Relaxed surfaces of V2O5 (Pnma)

Miller indices refer to the conventional cell with roughly a = 8.0 Å, b = 6.5 Å, c = 7.3 Å. A slab's termination, or an adsorbate's site, needn't be the most stable one. Unless it was free, the lattice is the bulk crystal's, which may come from another functional.

A (100) slab (40 O and 16 V atoms), relaxed in r2SCAN:
56
Lattice="6.456 0 0 0 7.5171 0 0 0 31.3119" pbc="T T F"
O 4.842 7.223 7.155
V 4.842 0.718 8.349
O 0.04 1.509 8.31
O 3.188 1.509 8.31
O 4.842 4.818 8.836
V 1.614 1.868 9.055
O 1.614 3.623 9.337
O 4.842 7.289 9.797
V 4.842 5.508 10.235
O 1.614 1.218 10.501
V 1.614 4.678 10.731
O 0.206 5.634 10.678
O 3.022 5.634 10.678
O 4.842 3.849 11.285
O 1.614 3.687 12.078
O 3.424 1.898 12.641
O 6.26 1.898 12.641
V 4.842 2.865 12.636
O 4.842 6.284 12.797
V 1.614 1.968 13.046
O 1.614 0.15 13.348
O 4.842 3.915 13.993
V 4.842 5.741 14.274
O 1.614 2.516 14.522
O 0.204 5.653 14.685
O 3.024 5.653 14.685
V 1.614 6.622 14.709
O 4.842 7.427 15.239
O 1.614 0.09 16.073
V 4.842 0.895 16.603
O 3.432 1.864 16.627
O 6.252 1.864 16.627
O 4.842 5.001 16.789
V 1.614 1.776 17.038
O 1.614 3.602 17.318
O 4.842 7.367 17.964
V 4.842 5.549 18.265
O 1.614 1.233 18.515
V 1.614 4.652 18.676
O 0.196 5.619 18.671
O 3.032 5.619 18.671
O 4.842 3.831 19.234
O 1.614 3.668 20.027
O 3.434 1.883 20.634
O 6.25 1.883 20.634
V 4.842 2.839 20.581
O 4.842 6.3 20.81
V 1.614 2.009 21.077
O 1.614 0.229 21.514
O 4.842 3.894 21.975
V 4.842 5.649 22.257
O 1.614 2.699 22.476
O 3.268 6.008 23.002
O 6.416 6.008 23.002
V 1.614 6.799 22.963
O 1.614 0.294 24.157

A (001) slab (40 O and 16 V atoms), relaxed in r2SCAN:
56
Lattice="6.456 0 0 0 7.9494 0 0 0 29.5536" pbc="T T F"
O 0.047 0.895 7.415
O 3.181 0.895 7.415
V 4.842 1.402 8.013
O 4.842 2.965 7.969
V 1.614 0.869 8.264
O 4.842 6.435 8.795
O 1.614 2.189 9.309
O 1.614 7.501 9.265
O 4.842 1.005 9.72
V 4.842 7.203 10.18
O 1.614 4.978 10.419
V 1.614 6.45 10.986
O 3.399 3.026 11.054
O 6.285 3.026 11.054
O 3.382 6.894 11.069
O 6.302 6.894 11.069
V 1.614 2.569 11.178
O 1.614 1.081 11.688
V 4.842 2.96 11.989
O 1.614 6.131 12.819
O 1.614 3.425 12.904
O 4.842 1.573 12.989
O 4.842 4.268 13.041
V 1.614 4.798 13.878
O 4.842 6.699 14.173
O 0.195 0.845 14.712
O 3.033 0.845 14.712
V 4.842 5.225 14.73
V 4.842 1.25 14.823
O 0.195 4.819 14.842
O 3.033 4.819 14.842
O 4.842 2.725 15.38
V 1.614 0.823 15.676
O 4.842 0.294 16.513
O 4.842 5.548 16.564
O 1.614 7.4 16.65
O 1.614 2.157 16.734
V 4.842 6.935 17.565
O 1.614 5.056 17.865
V 1.614 6.544 18.376
O 3.382 2.919 18.484
O 6.302 2.919 18.484
O 3.399 7 18.499
O 6.285 7 18.499
V 1.614 2.475 18.568
O 1.614 1.004 19.135
V 4.842 3.229 19.373
O 4.842 4.98 19.834
O 1.614 6.164 20.245
O 1.614 3.526 20.289
O 4.842 2.461 20.758
V 1.614 4.844 21.289
V 4.842 5.376 21.541
O 4.842 6.94 21.584
O 0.047 4.87 22.139
O 3.181 4.87 22.139
